Relaxed structures: P42/mnm TiO2(100) on Pnma Sr2Sn(001)

7 cells of TiO2(100) on 2 of Sr2Sn(001), with [01-1] along [010]; the film is strained by −1.6% and −3.9% in the plane and +3.2% along its normal. The learned potential PET-MAD placed the film on the substrate, for up to three pairs of terminations. DFT then relaxed up to 6 Å on each side of the interface, with the rest of the substrate held and the rest of the film rigid, and the same atoms of each slab alone.

The interface (112 O, 20 Sn, 40 Sr and 56 Ti atoms), relaxed in r2SCAN+rVV10:
228
Lattice="5.3505 0 0 0 16.7763 0 0 0 57.6" pbc="T T F"
Sr 4.013 3.938 7.098
Sr 4.013 12.326 7.098
Sn 1.337 2.15 7.839
Sr 1.33 7.216 7.812
Sn 1.337 10.538 7.839
Sr 1.33 15.604 7.812
Sr 4.01 1.193 9.512
Sr 4.01 9.581 9.512
Sn 4.008 6.256 9.729
Sn 4.008 14.644 9.729
Sr 1.336 4.05 10.584
Sr 1.336 12.438 10.584
Sr 1.338 8.209 11.95
Sr 1.338 16.598 11.95
Sn 4.013 2.107 12.697
Sn 4.013 10.495 12.697
Sr 4.013 5.503 13.032
Sr 4.013 13.891 13.032
Sr 1.338 2.885 14.518
Sr 1.338 11.273 14.518
Sn 1.338 6.281 14.852
Sn 1.338 14.669 14.852
Sr 4.013 0.179 15.599
Sr 4.013 8.567 15.599
Sr 4.013 4.373 16.989
Sr 4.013 12.761 16.989
Sn 1.338 2.087 17.736
Sn 1.338 10.475 17.736
Sr 1.338 7.079 18.07
Sr 1.338 15.467 18.07
Sr 4.013 1.309 19.556
Sr 4.013 9.697 19.556
Sn 4.013 6.301 19.891
Sn 4.013 14.689 19.891
Sr 1.338 4.015 20.638
Sr 1.338 12.403 20.638
Sr 1.338 8.209 22.028
Sr 1.338 16.598 22.028
Sn 4.013 2.107 22.775
Sn 4.013 10.495 22.775
Sr 4.013 5.503 23.109
Sr 4.013 13.891 23.109
Sr 1.338 2.885 24.595
Sr 1.338 11.273 24.595
Sn 1.338 6.281 24.93
Sn 1.338 14.669 24.93
Sr 4.013 0.179 25.677
Sr 4.013 8.567 25.677
Sr 4.032 12.671 27.016
Sr 3.98 4.295 27.076
Sn 1.418 2.006 27.804
Sn 1.337 10.564 27.817
Sr 1.292 7.277 28.157
Sr 1.44 15.464 28.184
Sn 3.933 6.313 29.704
Sn 4.136 14.466 29.74
Sr 4.004 9.673 29.947
Sr 4.259 1.077 30.118
Sr 1.114 4.177 30.432
Sr 1.285 12.472 30.776
O 4.567 2.857 31.8
O 5.305 10.234 31.841
O 0.523 0.423 31.906
O 1.167 7.609 31.926
O 3.366 12.148 32.014
O 2.517 4.913 32.15
O 1.781 14.554 32.057
Ti 3.55 14.057 32.453
Ti 2.48 6.702 32.818
Ti 1.672 16.138 32.993
Ti 3.991 4.274 33.064
Ti 0.951 9.071 33.074
Ti 0.257 1.853 33.157
Ti 4.67 11.487 33.188
O 5.032 13.274 33.543
O 3.474 15.686 33.533
O 4.222 6.048 33.631
O 1.941 1.255 33.734
O 2.669 8.491 33.683
O 0.421 3.664 33.756
O 1.106 10.86 33.83
O 4.501 1.218 34.424
O 1.484 6.056 34.38
O 5.229 8.429 34.382
O 0.676 15.624 34.425
O 3.039 3.6 34.463
O 3.721 10.787 34.525
O 2.214 13.196 34.512
Ti 1.38 4.327 35.309
Ti 5.227 6.647 35.256
Ti 2.094 11.532 35.328
Ti 0.683 13.861 35.274
Ti 4.369 16.204 35.322
Ti 2.855 1.883 35.361
Ti 3.584 9.015 35.398
O 2.819 0.13 36.134
O 5.132 4.963 36.146
O 3.602 7.316 36.138
O 4.333 14.529 36.106
O 1.302 2.564 36.167
O 2.063 9.73 36.183
O 0.496 12.175 36.15
O 0.151 0.156 36.764
O 3.983 2.551 36.795
O 2.467 4.958 36.792
O 0.934 7.356 36.764
O 4.747 9.74 36.784
O 3.206 12.137 36.837
O 1.674 14.55 36.793
Ti 0.194 1.87 37.675
Ti 4.016 4.267 37.675
Ti 2.487 6.663 37.675
Ti 0.958 9.06 37.675
Ti 4.78 11.457 37.675
Ti 3.251 13.853 37.675
Ti 1.723 16.25 37.675
O 1.731 1.156 38.584
O 0.202 3.553 38.584
O 4.024 5.949 38.584
O 2.495 8.346 38.584
O 0.967 10.742 38.584
O 4.788 13.139 38.584
O 3.26 15.536 38.584
O 4.404 1.152 39.133
O 2.875 3.548 39.133
O 1.346 5.945 39.133
O 5.168 8.341 39.133
O 3.639 10.738 39.133
O 2.11 13.135 39.133
O 0.582 15.531 39.133
Ti 2.87 1.868 40.042
Ti 1.342 4.265 40.042
Ti 5.163 6.662 40.042
Ti 3.635 9.058 40.042
Ti 2.106 11.455 40.042
Ti 0.577 13.851 40.042
Ti 4.399 16.248 40.042
O 2.864 0.182 40.95
O 1.335 2.579 40.95
O 5.157 4.976 40.95
O 3.628 7.372 40.95
O 2.099 9.769 40.95
O 0.571 12.165 40.95
O 4.392 14.562 40.95
O 0.191 0.185 41.501
O 4.013 2.582 41.501
O 2.484 4.979 41.501
O 0.955 7.375 41.501
O 4.777 9.772 41.501
O 3.248 12.169 41.501
O 1.72 14.565 41.501
Ti 0.194 1.87 42.41
Ti 4.016 4.267 42.41
Ti 2.487 6.663 42.41
Ti 0.958 9.06 42.41
Ti 4.78 11.457 42.41
Ti 3.251 13.853 42.41
Ti 1.723 16.25 42.41
O 1.731 1.156 43.319
O 0.202 3.553 43.319
O 4.024 5.949 43.319
O 2.495 8.346 43.319
O 0.967 10.742 43.319
O 4.788 13.139 43.319
O 3.26 15.536 43.319
O 4.404 1.152 43.868
O 2.875 3.548 43.868
O 1.346 5.945 43.868
O 5.168 8.341 43.868
O 3.639 10.738 43.868
O 2.11 13.135 43.868
O 0.582 15.531 43.868
Ti 2.87 1.868 44.777
Ti 1.342 4.265 44.777
Ti 5.163 6.662 44.777
Ti 3.635 9.058 44.777
Ti 2.106 11.455 44.777
Ti 0.577 13.851 44.777
Ti 4.399 16.248 44.777
O 2.884 0.188 45.675
O 1.355 2.585 45.675
O 5.176 4.981 45.675
O 3.648 7.378 45.675
O 2.119 9.775 45.675
O 0.59 12.171 45.675
O 4.412 14.568 45.675
O 0.207 0.187 46.276
O 4.029 2.584 46.276
O 2.5 4.981 46.276
O 0.972 7.377 46.276
O 4.793 9.774 46.276
O 3.265 12.171 46.276
O 1.736 14.567 46.276
Ti 0.173 1.856 47.172
Ti 3.994 4.253 47.172
Ti 2.466 6.65 47.172
Ti 0.937 9.046 47.172
Ti 4.759 11.443 47.172
Ti 3.23 13.84 47.172
Ti 1.701 16.236 47.172
O 1.84 1.224 48.008
O 0.311 3.621 48.008
O 4.133 6.017 48.008
O 2.604 8.414 48.008
O 1.076 10.81 48.008
O 4.897 13.207 48.008
O 3.369 15.604 48.008
O 4.603 1.272 48.694
O 3.074 3.669 48.694
O 1.545 6.065 48.694
O 0.017 8.462 48.694
O 3.838 10.858 48.694
O 2.31 13.255 48.694
O 0.781 15.652 48.694
Ti 2.816 1.834 49.447
Ti 1.287 4.23 49.447
Ti 5.109 6.627 49.447
Ti 3.58 9.024 49.447
Ti 2.051 11.42 49.447
Ti 0.523 13.817 49.447
Ti 4.344 16.214 49.447
O 3.131 0.344 50.454
O 1.602 2.741 50.454
O 0.073 5.137 50.454
O 3.895 7.534 50.454
O 2.366 9.93 50.454
O 0.838 12.327 50.454
O 4.66 14.724 50.454

The strained slab of P42/mnm TiO2(100) alone (112 O and 56 Ti atoms), relaxed in r2SCAN+rVV10:
168
Lattice="5.3505 0 0 0 16.7763 0 0 0 32" pbc="T T F"
O 0.446 0.349 6.771
O 4.268 2.745 6.771
O 2.739 5.142 6.771
O 1.21 7.538 6.772
O 5.033 9.936 6.771
O 3.503 12.331 6.772
O 1.975 14.729 6.771
Ti 0.135 1.839 7.776
Ti 3.957 4.236 7.776
Ti 2.428 6.632 7.776
Ti 0.899 9.029 7.776
Ti 4.721 11.426 7.776
Ti 3.192 13.822 7.776
Ti 1.663 16.219 7.776
O 1.921 1.283 8.527
O 0.392 3.68 8.527
O 4.213 6.077 8.527
O 2.685 8.473 8.527
O 1.156 10.87 8.527
O 4.978 13.266 8.527
O 3.449 15.663 8.527
O 4.514 1.236 9.23
O 2.985 3.633 9.23
O 1.457 6.029 9.23
O 5.278 8.426 9.23
O 3.75 10.822 9.23
O 2.221 13.219 9.23
O 0.692 15.616 9.23
Ti 2.845 1.864 10.054
Ti 1.316 4.26 10.055
Ti 5.138 6.657 10.055
Ti 3.609 9.054 10.055
Ti 2.081 11.45 10.054
Ti 0.552 13.847 10.055
Ti 4.374 16.244 10.054
O 2.862 0.188 10.945
O 1.333 2.585 10.945
O 5.155 4.981 10.945
O 3.626 7.378 10.945
O 2.098 9.774 10.945
O 0.569 12.171 10.945
O 4.391 14.568 10.945
O 0.187 0.188 11.561
O 4.009 2.585 11.561
O 2.48 4.981 11.561
O 0.951 7.378 11.561
O 4.773 9.775 11.56
O 3.244 12.171 11.561
O 1.716 14.568 11.56
Ti 0.185 1.876 12.449
Ti 4.007 4.272 12.449
Ti 2.479 6.669 12.449
Ti 0.95 9.066 12.449
Ti 4.772 11.462 12.449
Ti 3.243 13.859 12.449
Ti 1.714 16.255 12.449
O 1.723 1.161 13.357
O 0.194 3.558 13.357
O 4.016 5.955 13.357
O 2.487 8.351 13.357
O 0.958 10.748 13.357
O 4.78 13.144 13.357
O 3.251 15.541 13.357
O 4.395 1.157 13.907
O 2.866 3.554 13.907
O 1.338 5.95 13.907
O 5.159 8.347 13.907
O 3.631 10.743 13.907
O 2.102 13.14 13.907
O 0.573 15.537 13.907
Ti 2.862 1.874 14.816
Ti 1.333 4.27 14.816
Ti 5.155 6.667 14.816
Ti 3.626 9.063 14.816
Ti 2.098 11.46 14.816
Ti 0.569 13.857 14.816
Ti 4.391 16.253 14.816
O 2.855 0.188 15.724
O 1.326 2.584 15.724
O 5.148 4.981 15.724
O 3.619 7.378 15.724
O 2.091 9.774 15.724
O 0.562 12.171 15.724
O 4.384 14.567 15.724
O 0.182 0.191 16.275
O 4.004 2.587 16.275
O 2.475 4.984 16.275
O 0.947 7.381 16.275
O 4.768 9.777 16.275
O 3.24 12.174 16.275
O 1.711 14.571 16.275
Ti 0.185 1.876 17.184
Ti 4.007 4.272 17.184
Ti 2.479 6.669 17.184
Ti 0.95 9.066 17.184
Ti 4.772 11.462 17.184
Ti 3.243 13.859 17.184
Ti 1.714 16.255 17.184
O 1.723 1.161 18.092
O 0.194 3.558 18.092
O 4.016 5.955 18.092
O 2.487 8.351 18.092
O 0.958 10.748 18.092
O 4.78 13.144 18.092
O 3.251 15.541 18.092
O 4.395 1.157 18.642
O 2.866 3.554 18.642
O 1.338 5.95 18.642
O 5.159 8.347 18.642
O 3.631 10.743 18.642
O 2.102 13.14 18.642
O 0.573 15.537 18.642
Ti 2.862 1.874 19.551
Ti 1.333 4.27 19.551
Ti 5.155 6.667 19.551
Ti 3.626 9.063 19.551
Ti 2.098 11.46 19.551
Ti 0.569 13.857 19.551
Ti 4.391 16.253 19.551
O 2.875 0.194 20.448
O 1.346 2.59 20.448
O 5.168 4.987 20.448
O 3.639 7.383 20.448
O 2.111 9.78 20.448
O 0.582 12.177 20.448
O 4.404 14.573 20.448
O 0.199 0.193 21.05
O 4.02 2.59 21.05
O 2.492 4.986 21.05
O 0.963 7.383 21.05
O 4.785 9.779 21.05
O 3.256 12.176 21.05
O 1.727 14.572 21.05
Ti 0.164 1.862 21.945
Ti 3.986 4.258 21.945
Ti 2.457 6.655 21.945
Ti 0.928 9.052 21.945
Ti 4.75 11.448 21.945
Ti 3.221 13.845 21.945
Ti 1.693 16.242 21.945
O 1.832 1.229 22.781
O 0.303 3.626 22.781
O 4.125 6.023 22.781
O 2.596 8.419 22.781
O 1.067 10.816 22.781
O 4.889 13.213 22.781
O 3.36 15.609 22.781
O 4.594 1.277 23.467
O 3.066 3.674 23.467
O 1.537 6.071 23.467
O 0.008 8.467 23.467
O 3.83 10.864 23.467
O 2.301 13.26 23.467
O 0.772 15.657 23.467
Ti 2.807 1.839 24.22
Ti 1.278 4.236 24.22
Ti 5.1 6.632 24.22
Ti 3.572 9.029 24.22
Ti 2.043 11.426 24.22
Ti 0.514 13.822 24.22
Ti 4.336 16.219 24.22
O 3.122 0.349 25.227
O 1.594 2.746 25.227
O 0.065 5.143 25.227
O 3.887 7.539 25.227
O 2.358 9.936 25.227
O 0.829 12.332 25.227
O 4.651 14.729 25.227
